Relaxed structures: Pm-3m HfIr3(110) on Ia-3 La2O3(110)

4 cells of HfIr3(110) on 1 of La2O3(110), with [1-1-2] along [1-1-1]; the film is strained by +2.1% and +2.1% in the plane and −0.7% along its normal. The learned potential PET-MAD placed the film on the substrate, for up to three pairs of terminations. DFT then relaxed up to 6 Å on each side of the interface, with the rest of the substrate held and the rest of the film rigid, and the same atoms of each slab alone.

The interface (20 Hf, 60 Ir, 40 La and 60 O atoms), relaxed in r2SCAN+rVV10:
180
Lattice="9.8162 0 0 -3.2721 9.2548 0 0 0 46.08" pbc="T T F"
La 1.867 5.608 6.918
O 5.573 0.933 6.969
O 5.866 8.563 7.015
O 4.21 5.542 7.101
La -1.835 7.83 7.126
La 4.71 3.201 7.158
O -0.43 5.976 7.209
La 7.859 1.274 7.321
O 2.182 3.456 7.322
O 6.941 3.511 7.416
O -0.828 9.176 8.634
La 4.751 7.072 8.716
O 2.235 6.875 8.799
O -0.577 2.401 8.944
La -1.573 4.601 8.939
O 7.155 6.83 9.04
La 1.604 9.248 8.99
O 7.274 0.117 9.286
La 1.767 2.192 9.252
O 4.268 2.349 9.271
La -1.453 7.955 10.83
O 7.106 3.474 10.862
O 4.337 5.976 10.852
La 8.341 1.429 11.028
O -0.543 5.659 10.973
La 1.822 6.041 11.029
O 2.224 3.686 11.101
O 0.886 0.883 11.179
La 4.739 3.617 11.237
O 0.866 8.359 11.164
O 4.167 9.246 12.709
La 7.994 4.759 12.781
O -2.488 7.166 12.799
O 4.056 2.019 12.92
La 1.636 2.314 13.009
La 4.908 6.941 13.009
O -0.784 2.609 13.099
O 2.488 6.716 13.22
La 1.822 9.123 13.238
O 5.649 4.636 13.31
La 8.367 1.025 14.785
O 1.041 0.953 14.945
O 2.377 3.726 14.856
O -0.895 5.52 14.87
La 4.722 3.207 15.013
La -1.823 7.834 15.013
O 0.551 8.241 15.081
O 5.993 1.169 15.171
La 1.45 5.916 15.241
O 5.503 7.937 15.156
O 5.76 4.558 16.717
O 8.775 2.271 16.806
La 1.45 2.446 16.788
O 2.721 7.071 16.927
La 4.908 0 17.017
La -1.636 4.627 17.017
O 3.823 2.184 17.106
La 5.095 6.809 17.245
O -2.231 6.984 17.227
O 0.784 4.697 17.317
La 5.095 3.339 18.792
O 1.041 1.318 18.878
O 0.551 8.085 18.863
O 5.993 1.014 18.953
La 8.367 1.421 19.02
La 1.822 6.048 19.02
O 5.503 8.302 19.088
O 7.439 3.735 19.163
O 4.167 5.529 19.178
La -1.823 8.23 19.249
O 0.899 4.621 20.717
La 4.709 0.13 20.805
O 4.037 2.518 20.764
O 7.316 6.657 20.941
La 1.632 2.316 21.01
La 4.902 6.965 21.03
O 2.486 7.249 21.123
O 9.028 2.061 21.242
La -1.433 4.507 21.233
O 2.367 0.002 21.371
La 1.819 5.658 22.827
O 5.598 0.89 22.92
La 4.779 3.299 22.927
O 4.31 5.627 22.952
O 5.654 8.309 22.95
O 2.228 3.32 23.121
O 7.169 3.598 23.077
O -0.56 5.818 23.147
La -1.813 7.838 23.067
La 7.941 1.237 23.234
La 4.786 7.031 24.868
O -0.932 9.107 24.901
O -0.706 2.165 25.04
La -1.556 4.612 25.001
O 2.112 6.665 24.977
La 4.844 0.096 25.137
O 4.453 2.706 25.098
La 1.796 2.256 25.199
O 7.278 6.892 25.283
O 7.304 0.102 25.387
Hf -1.597 8.168 26.796
Hf 8.31 1.319 26.872
Hf 4.9 3.453 26.944
Hf 1.745 5.989 26.892
Ir 6.484 5.83 27.053
Ir 0.105 3.708 27.171
Ir 3.401 8.223 27.199
Ir 3.316 1.194 27.394
Ir 7.402 3.615 28.246
Ir 0.856 1.273 28.288
Ir 5.831 1.312 28.332
Ir 2.551 3.668 28.284
Ir 4.185 5.939 28.296
Ir -0.722 5.956 28.262
Ir 0.945 8.166 28.304
Ir 5.856 8.248 28.282
Ir -1.529 8.257 29.634
Ir 8.275 1.319 29.663
Ir 5.005 3.622 29.704
Ir 1.729 5.926 29.698
Hf 0.086 3.619 29.783
Hf 6.669 5.947 29.763
Hf 3.388 8.259 29.814
Hf 3.371 1.339 29.872
Ir 0.903 1.309 31.094
Ir 5.846 1.323 31.107
Ir 2.552 3.647 31.096
Ir 7.465 3.625 31.084
Ir 4.194 5.936 31.089
Ir -0.719 5.953 31.082
Ir 0.912 8.245 31.096
Ir 5.843 8.259 31.088
Ir 3.373 1.316 32.471
Hf 8.283 1.317 32.471
Ir 0.101 3.63 32.471
Hf 5.011 3.63 32.471
Hf 1.739 5.944 32.471
Ir 6.645 5.944 32.471
Hf -1.533 8.258 32.471
Ir 3.373 8.257 32.471
Ir 0.921 1.317 33.85
Ir 5.829 1.317 33.848
Ir 2.557 3.631 33.848
Ir 7.465 3.63 33.85
Ir -0.716 5.944 33.848
Ir 4.193 5.944 33.85
Ir 0.921 8.258 33.85
Ir 5.829 8.258 33.848
Hf 3.373 1.319 35.238
Ir 8.284 1.315 35.222
Hf 0.101 3.633 35.238
Ir 5.012 3.629 35.222
Ir 1.74 5.943 35.222
Hf 6.645 5.947 35.238
Ir -1.532 8.256 35.222
Hf 3.373 8.26 35.238
Ir 0.91 1.3 36.598
Ir 5.84 1.332 36.598
Ir 2.568 3.646 36.598
Ir 7.454 3.614 36.598
Ir 4.182 5.928 36.598
Ir -0.704 5.96 36.598
Ir 0.91 8.241 36.598
Ir 5.84 8.273 36.598
Ir 3.379 1.317 38.041
Hf 8.285 1.321 37.986
Ir 0.107 3.631 38.041
Hf 5.013 3.634 37.986
Hf 1.741 5.948 37.986
Ir 6.651 5.944 38.041
Hf -1.531 8.262 37.986
Ir 3.379 8.258 38.041
Ir 0.932 1.327 39.208
Ir 5.827 1.305 39.21
Ir 2.555 3.619 39.21
Ir 7.476 3.64 39.208
Ir -0.717 5.932 39.21
Ir 4.204 5.954 39.208
Ir 5.827 8.246 39.21
Ir 0.932 8.268 39.208

The strained slab of Pm-3m HfIr3(110) alone (20 Hf and 60 Ir atoms), relaxed in r2SCAN+rVV10:
80
Lattice="9.8162 0 0 -3.2721 9.2548 0 0 0 25.6" pbc="T T F"
Hf 8.272 1.298 6.749
Hf 5 3.611 6.749
Hf 1.728 5.925 6.749
Hf -1.544 8.239 6.749
Ir 3.364 1.296 6.781
Ir 0.092 3.61 6.781
Ir 6.636 5.923 6.781
Ir 3.364 8.238 6.781
Ir 0.917 1.306 7.938
Ir 5.811 1.287 7.938
Ir 2.539 3.6 7.938
Ir 7.461 3.62 7.938
Ir -0.733 5.914 7.938
Ir 4.189 5.934 7.938
Ir 0.917 8.248 7.938
Ir 5.811 8.228 7.938
Ir 8.271 1.296 9.338
Ir 5 3.61 9.338
Ir 1.727 5.924 9.338
Ir -1.545 8.238 9.338
Hf 3.363 1.298 9.41
Hf 0.091 3.611 9.41
Hf 6.635 5.925 9.41
Hf 3.363 8.238 9.41
Ir 0.907 1.293 10.746
Ir 5.82 1.3 10.746
Ir 2.548 3.614 10.746
Ir 7.451 3.607 10.746
Ir -0.724 5.928 10.746
Ir 4.179 5.921 10.746
Ir 0.907 8.235 10.746
Ir 5.82 8.242 10.746
Ir 3.362 1.297 12.123
Hf 8.272 1.297 12.123
Ir 0.09 3.611 12.123
Hf 5 3.611 12.123
Hf 1.728 5.925 12.123
Ir 6.634 5.924 12.123
Hf -1.544 8.239 12.123
Ir 3.362 8.238 12.123
Ir 0.91 1.297 13.502
Ir 5.817 1.298 13.501
Ir 2.545 3.611 13.501
Ir 7.454 3.611 13.502
Ir -0.727 5.925 13.501
Ir 4.182 5.925 13.502
Ir 0.91 8.238 13.502
Ir 5.817 8.239 13.501
Hf 3.362 1.3 14.89
Ir 8.273 1.296 14.875
Hf 0.09 3.614 14.89
Ir 5.001 3.61 14.875
Ir 1.729 5.923 14.875
Hf 6.634 5.927 14.89
Ir -1.544 8.237 14.875
Hf 3.362 8.241 14.89
Ir 0.899 1.281 16.251
Ir 5.829 1.313 16.251
Ir 2.557 3.627 16.251
Ir 7.443 3.595 16.251
Ir -0.715 5.94 16.251
Ir 4.171 5.908 16.251
Ir 0.899 8.222 16.251
Ir 5.829 8.254 16.251
Hf 8.274 1.301 17.638
Hf 5.002 3.615 17.638
Hf 1.73 5.929 17.638
Hf -1.542 8.242 17.638
Ir 3.368 1.298 17.694
Ir 0.096 3.611 17.694
Ir 6.64 5.925 17.694
Ir 3.368 8.239 17.694
Ir 0.921 1.308 18.86
Ir 5.816 1.286 18.863
Ir 2.544 3.599 18.863
Ir 7.465 3.621 18.86
Ir -0.729 5.913 18.863
Ir 4.193 5.935 18.86
Ir 0.921 8.249 18.86
Ir 5.816 8.227 18.863

The interface (20 Hf, 60 Ir, 40 La and 60 O atoms), relaxed in r2SCAN+rVV10:
180
Lattice="9.8162 0 0 -3.2721 9.2548 0 0 0 46.08" pbc="T T F"
La 4.711 0.272 6.915
O 4.1 2.507 6.927
O 0.89 4.561 6.858
La 1.665 2.4 7.146
O 7.115 6.402 7.059
La 4.948 6.988 7.119
O 2.652 7.501 7.138
La -1.365 4.477 7.305
O -0.659 2.122 7.396
O 2.568 0.045 7.47
La 1.816 5.771 8.635
O 4.325 5.663 8.842
O 5.628 8.332 8.802
O 5.627 0.937 8.888
La -1.796 7.83 8.925
La 4.753 3.272 9.022
O 7.13 3.611 9.117
O -0.551 5.779 9.119
La 8.031 1.32 9.233
O 2.262 3.368 9.166
O -0.788 9.168 10.717
O 2.236 6.903 10.781
La 4.723 7.082 10.814
O -0.532 2.456 10.939
La 4.898 0.006 11.019
La -1.616 4.638 11.02
O 7.094 6.813 11.07
La 1.826 2.185 11.23
O 4.312 2.358 11.229
O 7.343 0.053 11.312
O 7.095 3.458 12.842
La -1.45 7.966 12.771
O -0.551 5.642 12.931
O 4.314 5.945 12.856
La 8.367 1.421 12.999
La 1.822 6.048 12.999
O 2.231 3.675 13.067
O 0.895 8.362 13.142
O 0.895 0.901 13.156
La 4.722 3.602 13.227
O 4.167 9.246 14.703
La 7.994 4.759 14.774
O -2.488 7.166 14.792
O 4.056 2.019 14.913
La 1.636 2.314 15.003
La 4.908 6.941 15.003
O -0.784 2.609 15.092
O 2.488 6.716 15.213
La 1.822 9.123 15.231
O 5.649 4.636 15.303
La 8.367 1.025 16.778
O 2.377 3.726 16.849
O 1.041 0.953 16.939
O -0.895 5.52 16.864
La 4.722 3.207 17.006
La -1.823 7.834 17.006
O 5.503 7.937 17.149
O 0.551 8.241 17.074
O 5.993 1.169 17.164
La 1.45 5.916 17.235
O 5.76 4.558 18.71
O 8.775 2.271 18.8
La 1.45 2.446 18.782
O 2.721 7.071 18.921
La 4.908 0 19.01
La -1.636 4.627 19.01
O 3.823 2.184 19.1
La 5.095 6.809 19.239
O -2.231 6.984 19.221
O 0.784 4.697 19.31
La 5.096 3.336 20.803
O 1.045 1.31 20.851
O 0.552 8.086 20.87
O 6.009 0.998 20.953
La 8.363 1.423 21.003
La 1.819 6.049 21.02
O 4.138 5.519 21.084
O 5.525 8.315 21.056
O 7.455 3.765 21.215
La -1.822 8.224 21.229
La 4.716 0.096 22.822
O 4.096 2.44 22.794
O 0.868 4.664 22.817
La 1.675 2.324 22.97
O 7.377 6.681 22.998
La 4.889 6.906 22.972
O 2.487 7.246 23.091
O 9.043 2.058 23.232
O 2.339 0.026 23.307
La -1.423 4.508 23.313
O 4.158 5.191 24.212
La 1.92 5.67 24.832
O 5.614 0.706 25.023
La 4.787 3.249 25.01
La -1.807 7.961 25.004
O 2.221 3.097 25.126
O 5.431 7.953 25.085
La 8.119 1.167 25.218
O -0.608 5.869 25.317
O 7.449 3.647 25.368
Hf 5.146 0.249 26.975
Hf 1.883 2.636 27.049
Hf -1.431 4.858 26.977
Hf 5.12 7.321 27.024
Ir 0.284 7.235 27.135
Ir 0.28 0.389 27.259
Ir 6.701 2.65 27.269
Ir 3.563 4.999 27.33
Ir 2.744 0.277 28.344
Ir -2.23 7.243 28.31
Ir 7.558 0.336 28.391
Ir -0.565 2.637 28.378
Ir 4.348 2.57 28.388
Ir 1.069 4.929 28.37
Ir 5.958 5.011 28.4
Ir 2.661 7.288 28.363
Ir -1.391 4.955 29.745
Ir 5.155 0.32 29.777
Ir 1.874 2.623 29.773
Hf 0.227 7.262 29.823
Ir 5.149 7.283 29.762
Hf 0.25 0.306 29.868
Hf 6.81 2.661 29.877
Hf 3.504 4.94 29.884
Ir 2.698 0.321 31.155
Ir 7.605 0.319 31.173
Ir -0.575 2.639 31.169
Ir 4.331 2.625 31.169
Ir 1.047 4.954 31.163
Ir 5.975 4.957 31.167
Ir -2.206 7.257 31.161
Ir 2.694 7.27 31.161
Ir 0.243 0.325 32.542
Hf 5.153 0.326 32.542
Hf 1.881 2.639 32.542
Ir 6.787 2.639 32.542
Hf -1.392 4.953 32.542
Ir 3.515 4.953 32.542
Ir 0.243 7.266 32.542
Hf 5.153 7.267 32.542
Ir 2.698 0.326 33.919
Ir 7.607 0.326 33.921
Ir -0.574 2.64 33.919
Ir 4.335 2.639 33.921
Ir 1.063 4.953 33.921
Ir 5.97 4.953 33.919
Ir -2.209 7.267 33.921
Ir 2.698 7.267 33.919
Hf 0.243 0.328 35.309
Ir 5.153 0.324 35.293
Ir 1.881 2.638 35.293
Hf 6.787 2.642 35.309
Ir -1.391 4.952 35.293
Hf 3.515 4.956 35.309
Hf 0.243 7.269 35.309
Ir 5.153 7.265 35.293
Ir 2.71 0.341 36.669
Ir 7.596 0.309 36.669
Ir 4.324 2.623 36.669
Ir -0.563 2.655 36.669
Ir 1.052 4.937 36.669
Ir 5.982 4.969 36.669
Ir -2.22 7.25 36.669
Ir 2.71 7.282 36.669
Ir 0.249 0.326 38.113
Hf 5.155 0.33 38.057
Hf 1.883 2.643 38.057
Ir 6.793 2.64 38.113
Hf -1.389 4.957 38.057
Ir 3.521 4.953 38.113
Ir 0.248 7.267 38.113
Hf 5.155 7.271 38.057
Ir 2.696 0.314 39.281
Ir 7.618 0.336 39.279
Ir -0.576 2.627 39.281
Ir 4.346 2.65 39.279
Ir 5.968 4.941 39.281
Ir 1.074 4.963 39.279
Ir -2.198 7.277 39.279
Ir 2.696 7.255 39.281

The interface (20 Hf, 60 Ir, 40 La and 60 O atoms), relaxed in r2SCAN+rVV10:
180
Lattice="9.8162 0 0 -3.2721 9.2548 0 0 0 46.08" pbc="T T F"
O 5.573 0.933 6.943
La 1.867 5.608 6.893
O 5.866 8.563 6.989
La 4.71 3.201 7.132
O 4.21 5.542 7.075
La -1.835 7.83 7.1
O -0.43 5.976 7.183
La 7.859 1.274 7.295
O 2.182 3.456 7.296
O 6.941 3.511 7.39
O -0.828 9.176 8.608
La 4.751 7.072 8.691
O 2.235 6.875 8.773
O -0.577 2.401 8.918
La -1.573 4.601 8.913
O 7.155 6.83 9.014
La 1.604 9.248 8.964
La 1.767 2.192 9.226
O 4.268 2.349 9.245
O 7.274 0.117 9.261
O 7.106 3.474 10.837
O 4.337 5.976 10.826
La -1.453 7.955 10.804
O -0.543 5.659 10.947
La 8.341 1.429 11.002
La 1.822 6.041 11.003
O 2.224 3.686 11.075
O 0.866 8.359 11.139
O 0.886 0.883 11.154
La 4.739 3.617 11.211
O 4.167 9.246 12.683
La 7.994 4.759 12.755
O -2.488 7.166 12.773
O 4.056 2.019 12.894
La 1.636 2.314 12.983
La 4.908 6.941 12.983
O -0.784 2.609 13.073
O 2.488 6.716 13.194
La 1.822 9.123 13.212
O 5.649 4.636 13.284
La 8.367 1.025 14.759
O 2.377 3.726 14.83
O -0.895 5.52 14.845
O 1.041 0.953 14.919
La 4.722 3.207 14.987
La -1.823 7.834 14.987
O 5.993 1.169 15.145
O 5.503 7.937 15.13
O 0.551 8.241 15.055
La 1.45 5.916 15.216
O 5.76 4.558 16.691
O 8.775 2.271 16.78
La 1.45 2.446 16.763
O 2.721 7.071 16.901
La 4.908 0 16.991
La -1.636 4.627 16.991
O 3.823 2.184 17.081
La 5.095 6.809 17.219
O -2.231 6.984 17.202
O 0.784 4.697 17.291
La 5.095 3.339 18.766
O 0.551 8.085 18.837
O 5.993 1.014 18.927
O 1.041 1.318 18.852
La 8.367 1.421 18.995
La 1.822 6.048 18.995
O 7.439 3.735 19.137
O 5.503 8.302 19.063
O 4.167 5.529 19.152
La -1.823 8.23 19.223
O 0.884 4.641 20.699
La 4.709 0.131 20.765
O 4.058 2.547 20.774
O 7.341 6.652 20.921
La 1.636 2.329 20.966
La 4.909 6.935 21.003
O 2.484 7.242 21.101
O 9.04 2.082 21.199
La -1.443 4.499 21.221
O 2.369 0.023 21.34
O 5.602 0.876 22.849
La 1.816 5.67 22.818
O 4.289 5.574 22.915
O 5.653 8.277 22.876
La 4.734 3.23 22.981
O 2.186 3.33 23.091
O 7.126 3.603 23.087
La -1.825 7.836 23.061
La 7.956 1.224 23.201
O -0.557 5.768 23.184
O 2.264 6.895 24.83
La 4.742 6.976 24.804
O -0.663 2.303 24.903
O -0.921 9.218 24.854
O 4.169 2.285 24.991
La -1.599 4.586 24.964
O 7.115 6.702 24.963
La 1.577 9.221 24.977
La 1.744 2.257 25.111
O 3.998 9.211 25.063
Ir 2.295 6.742 26.948
Ir 4.152 2.328 27.044
Ir 8.986 2.257 26.997
Ir 7.245 6.815 27.007
Ir -0.899 9.123 26.975
Ir 5.658 4.511 27.112
Ir 0.792 4.597 27.092
Ir 4.033 9.161 27.058
Ir 1.608 2.212 28.316
Hf 6.544 2.187 28.341
Hf 3.214 4.541 28.349
Ir 8.119 4.539 28.317
Hf -0.104 6.895 28.316
Ir 4.819 6.863 28.278
Ir 1.581 9.163 28.285
Hf 6.497 9.17 28.308
Ir 4.04 2.207 29.706
Ir 8.959 2.222 29.688
Ir 0.756 4.531 29.712
Ir 5.677 4.535 29.719
Ir 2.388 6.855 29.672
Ir 7.292 6.854 29.686
Ir -0.87 9.171 29.674
Ir 4.038 9.157 29.705
Hf 1.584 2.217 31.07
Ir 6.495 2.212 31.071
Ir 3.216 4.533 31.073
Hf 8.125 4.536 31.076
Ir -0.064 6.855 31.061
Hf 4.844 6.851 31.06
Hf 1.58 9.156 31.058
Ir 6.488 9.162 31.057
Ir 4.035 2.222 32.449
Ir 8.943 2.223 32.447
Ir 0.763 4.536 32.449
Ir 5.671 4.537 32.447
Ir 7.308 6.85 32.449
Ir 2.398 6.85 32.447
Ir -0.874 9.164 32.447
Ir 4.035 9.164 32.449
Ir 1.579 2.222 33.825
Hf 6.489 2.222 33.825
Hf 3.217 4.536 33.825
Ir 8.123 4.536 33.825
Hf -0.055 6.85 33.825
Ir 4.851 6.849 33.825
Ir 1.579 9.163 33.825
Hf 6.489 9.164 33.825
Ir 4.04 2.227 35.218
Ir 8.94 2.216 35.218
Ir 0.768 4.54 35.218
Ir 5.668 4.529 35.218
Ir 2.396 6.843 35.218
Ir 7.312 6.854 35.218
Ir -0.876 9.157 35.218
Ir 4.04 9.168 35.218
Hf 1.579 2.223 36.549
Hf 8.124 4.537 36.549
Hf 4.851 6.85 36.549
Hf 1.579 9.164 36.549
Ir 6.489 2.221 36.603
Ir 3.217 4.535 36.603
Ir -0.055 6.849 36.603
Ir 6.49 9.162 36.603
Ir 4.035 2.219 38.019
Ir 8.946 2.222 38.019
Ir 0.763 4.533 38.019
Ir 5.674 4.535 38.019
Ir 2.402 6.849 38.019
Ir 7.307 6.847 38.019
Ir -0.87 9.163 38.019
Ir 4.035 9.16 38.019
Ir 1.581 2.218 39.184
Hf 6.49 2.221 39.21
Hf 3.218 4.535 39.21
Ir 8.125 4.531 39.184
Hf -0.054 6.849 39.21
Ir 4.853 6.845 39.184
Ir 1.581 9.159 39.184
Hf 6.49 9.163 39.21

The strained slab of Pm-3m HfIr3(110) alone (20 Hf and 60 Ir atoms), relaxed in r2SCAN+rVV10:
80
Lattice="9.8162 0 0 -3.2721 9.2548 0 0 0 25.6" pbc="T T F"
Ir 4.035 2.219 6.761
Ir 8.926 2.195 6.761
Ir 0.763 4.532 6.761
Ir 5.654 4.508 6.761
Ir 2.382 6.822 6.761
Ir 7.307 6.846 6.761
Ir -0.89 9.136 6.761
Ir 4.035 9.16 6.761
Ir 1.572 2.207 7.92
Ir 8.116 4.52 7.92
Ir 4.844 6.834 7.92
Ir 1.572 9.148 7.92
Hf 6.48 2.207 7.97
Hf 3.208 4.52 7.97
Hf -0.064 6.834 7.97
Hf 6.48 9.148 7.97
Ir 4.026 2.207 9.36
Ir 8.934 2.206 9.36
Ir 0.754 4.521 9.36
Ir 5.662 4.52 9.36
Ir 2.39 6.834 9.36
Ir 7.298 6.834 9.36
Ir -0.882 9.148 9.36
Ir 4.026 9.148 9.36
Hf 1.572 2.207 10.725
Ir 6.48 2.207 10.725
Ir 3.208 4.52 10.725
Hf 8.117 4.52 10.725
Ir -0.064 6.834 10.725
Hf 4.844 6.834 10.725
Hf 1.572 9.148 10.725
Ir 6.48 9.148 10.725
Ir 4.027 2.206 12.1
Ir 8.934 2.207 12.098
Ir 0.755 4.52 12.1
Ir 5.662 4.521 12.098
Ir 2.39 6.834 12.098
Ir 7.299 6.834 12.1
Ir -0.882 9.148 12.098
Ir 4.027 9.148 12.1
Ir 1.571 2.206 13.476
Hf 6.48 2.206 13.476
Hf 3.208 4.52 13.476
Ir 8.115 4.52 13.476
Hf -0.064 6.834 13.476
Ir 4.843 6.833 13.476
Ir 1.571 9.147 13.476
Hf 6.48 9.148 13.476
Ir 4.031 2.211 14.869
Ir 8.931 2.2 14.869
Ir 0.759 4.524 14.869
Ir 5.659 4.513 14.869
Ir 2.387 6.827 14.869
Ir 7.303 6.838 14.869
Ir -0.885 9.141 14.869
Ir 4.031 9.152 14.869
Hf 1.571 2.207 16.2
Hf 8.115 4.521 16.2
Hf 4.843 6.834 16.2
Hf 1.571 9.148 16.2
Ir 6.481 2.205 16.254
Ir 3.209 4.519 16.254
Ir -0.063 6.833 16.254
Ir 6.481 9.146 16.254
Ir 4.027 2.203 17.67
Ir 8.938 2.206 17.67
Ir 0.755 4.517 17.67
Ir 5.665 4.519 17.67
Ir 2.393 6.833 17.67
Ir 7.299 6.831 17.67
Ir -0.879 9.147 17.67
Ir 4.027 9.144 17.67
Ir 1.572 2.202 18.835
Ir 8.117 4.515 18.835
Ir 4.844 6.829 18.835
Ir 1.572 9.143 18.835
Hf 6.481 2.205 18.861
Hf 3.209 4.519 18.861
Hf -0.063 6.833 18.861
Hf 6.481 9.147 18.861
